Relaxed structures: Nb2C

In Nb2C, one Nb atom in 18 was replaced by Ag, Cd or In. All runs used one cell of 27 atoms, in which the atoms and the lattice relaxed.

Ag substituting for Nb in Nb2C (P-31m), 1 in 18, relaxed in r2SCAN (VASP):
27
Lattice="2.6959 -4.7031 -4.9474 -5.4411 0 -4.9744 2.6959 4.7031 -4.9474" pbc="T T T"
Nb -1.845 -3.134 -11.173
Nb -1.836 0 -11.165
Nb 3.473 0 -11.173
Nb -1.845 3.134 -11.173
Nb 0.879 -1.602 -11.133
Nb 0.879 1.602 -11.133
C -0.044 0 -9.895
Nb -0.932 -1.631 -8.712
Nb 1.795 0 -8.665
Nb -0.932 1.631 -8.712
C -2.726 -1.585 -7.468
C -2.726 1.585 -7.468
C -0.023 -3.057 -7.357
C 2.69 -1.57 -7.435
C 2.69 1.57 -7.435
C -0.023 3.057 -7.357
Nb -1.816 0 -6.262
Nb 0.932 -1.547 -6.138
Nb 0.932 1.547 -6.138
C -0.058 0 -4.907
Ag -3.605 0 -3.829
Nb 1.792 -3.133 -3.731
Nb -0.945 -1.575 -3.68
Nb 1.846 0 -3.711
Nb -0.945 1.575 -3.68
Nb 1.792 3.133 -3.731
C -0.042 0 -0.04

Ag substituting for Nb in Nb2C (P-31m), 1 in 18, relaxed in PBEsol (VASP):
27
Lattice="2.6759 -4.6624 -4.9206 -5.392 0 -4.9427 2.6759 4.6624 -4.9206" pbc="T T T"
Nb -1.823 -3.106 -11.109
Nb 0.876 -1.58 -11.076
Nb -1.811 0 -11.104
Nb 3.463 0 -11.103
Nb 0.876 1.58 -11.076
Nb -1.823 3.106 -11.109
C -0.038 0 -9.838
Nb -0.919 -1.613 -8.655
Nb -0.919 1.613 -8.655
Nb 1.779 0 -8.614
C -2.699 -1.568 -7.419
C 2.673 -1.557 -7.396
C -2.699 1.568 -7.419
C 2.673 1.557 -7.396
C -0.021 -3.041 -7.328
C -0.021 3.041 -7.328
Nb -1.797 0 -6.218
Nb 0.925 -1.533 -6.113
Nb 0.925 1.533 -6.113
C -0.044 0 -4.884
Ag -3.581 0 -3.791
Nb 1.781 -3.107 -3.702
Nb -0.932 -1.557 -3.659
Nb 1.824 0 -3.688
Nb -0.932 1.557 -3.659
Nb 1.781 3.107 -3.702
C -0.037 0 -0.035

Cd substituting for Nb in Nb2C (P-31m), 1 in 18, relaxed in r2SCAN (VASP):
27
Lattice="2.6873 -4.7109 -4.9458 -5.4736 0 -5.0001 2.6873 4.7109 -4.9458" pbc="T T T"
Nb -1.896 -3.134 -11.196
Nb -1.873 0 -11.189
Nb 3.431 0 -11.169
Nb -1.896 3.134 -11.196
Nb 0.85 -1.606 -11.146
Nb 0.85 1.606 -11.146
C 5.269 0 -9.962
C -0.069 0 -9.908
Nb -0.964 -1.622 -8.726
Nb 1.777 0 -8.666
Nb -0.964 1.622 -8.726
C -2.764 -1.579 -7.482
C -2.764 1.579 -7.482
C -0.034 -3.043 -7.359
C 2.678 -1.566 -7.43
C 2.678 1.566 -7.43
C -0.034 3.043 -7.359
Nb -1.843 0 -6.291
Nb 0.913 -1.547 -6.144
Nb 0.913 1.547 -6.144
C -0.079 0 -4.915
Cd -3.616 0 -3.871
Nb 1.789 -3.129 -3.732
Nb -0.947 -1.586 -3.683
Nb 1.84 0 -3.716
Nb -0.947 1.586 -3.683
Nb 1.789 3.129 -3.732

Cd substituting for Nb in Nb2C (P-31m), 1 in 18, relaxed in PBEsol (VASP):
27
Lattice="2.6662 -4.6713 -4.9191 -5.4231 0 -4.9691 2.6662 4.6713 -4.9191" pbc="T T T"
Nb -1.877 -3.107 -11.135
Nb 0.845 -1.589 -11.086
Nb -1.845 0 -11.13
Nb 3.414 0 -11.103
Nb 0.845 1.589 -11.086
Nb -1.877 3.107 -11.135
C -0.063 0 -9.854
C 5.234 0 -9.903
Nb -0.95 -1.603 -8.668
Nb -0.95 1.603 -8.668
Nb 1.759 0 -8.614
C -2.738 -1.565 -7.434
C 2.659 -1.554 -7.392
C -2.738 1.565 -7.434
C 2.659 1.554 -7.392
C -0.033 -3.026 -7.327
C -0.033 3.026 -7.327
Nb -1.816 0 -6.249
Nb 0.906 -1.533 -6.116
Nb 0.906 1.533 -6.116
C -0.065 0 -4.891
Cd -3.584 0 -3.846
Nb 1.774 -3.103 -3.705
Nb -0.936 -1.568 -3.661
Nb 1.818 0 -3.691
Nb -0.936 1.568 -3.661
Nb 1.774 3.103 -3.705

In substituting for Nb in Nb2C (P-31m), 1 in 18, relaxed in r2SCAN (VASP):
27
Lattice="2.6801 -4.6999 -4.9373 -5.5094 0 -5.0192 2.6801 4.6999 -4.9373" pbc="T T T"
Nb -1.937 -3.119 -11.191
Nb 0.822 -1.593 -11.159
Nb -1.919 0 -11.188
Nb 0.822 1.593 -11.159
Nb -1.937 3.119 -11.191
Nb 3.422 0 -11.15
C 5.194 0 -9.978
C -0.094 0 -9.911
Nb -0.987 -1.623 -8.731
Nb 1.761 0 -8.661
Nb -0.987 1.623 -8.731
C -2.796 -1.565 -7.486
C -2.796 1.565 -7.486
C -0.044 -3.043 -7.374
C 2.668 -1.559 -7.415
C 2.668 1.559 -7.415
C -0.044 3.043 -7.374
Nb -1.905 0 -6.27
Nb 0.887 -1.544 -6.147
Nb 0.887 1.544 -6.147
C -0.094 0 -4.921
In -3.692 0 -3.867
Nb 1.79 -3.108 -3.722
Nb -0.949 -1.588 -3.686
Nb 1.844 0 -3.723
Nb -0.949 1.588 -3.686
Nb 1.79 3.108 -3.722

In substituting for Nb in Nb2C (P-31m), 1 in 18, relaxed in PBEsol (VASP):
27
Lattice="2.6593 -4.6636 -4.9112 -5.4551 0 -4.9865 2.6593 4.6636 -4.9112" pbc="T T T"
Nb -1.916 -3.096 -11.131
Nb 0.818 -1.58 -11.097
Nb -1.886 0 -11.131
Nb 3.4 0 -11.086
Nb 0.818 1.58 -11.097
Nb -1.916 3.096 -11.131
C -0.086 0 -9.857
C 5.166 0 -9.915
Nb -0.972 -1.602 -8.672
Nb -0.972 1.602 -8.672
Nb 1.745 0 -8.609
C -2.767 -1.553 -7.438
C 2.649 -1.547 -7.378
C 2.649 1.547 -7.378
C -2.767 1.553 -7.438
C -0.043 -3.026 -7.338
C -0.043 3.026 -7.338
Nb -1.869 0 -6.232
Nb 0.883 -1.532 -6.119
Nb 0.883 1.532 -6.119
C -0.078 0 -4.896
In -3.644 0 -3.849
Nb 1.773 -3.087 -3.697
Nb -0.937 -1.572 -3.664
Nb 1.82 0 -3.697
Nb -0.937 1.572 -3.664
Nb 1.773 3.087 -3.697
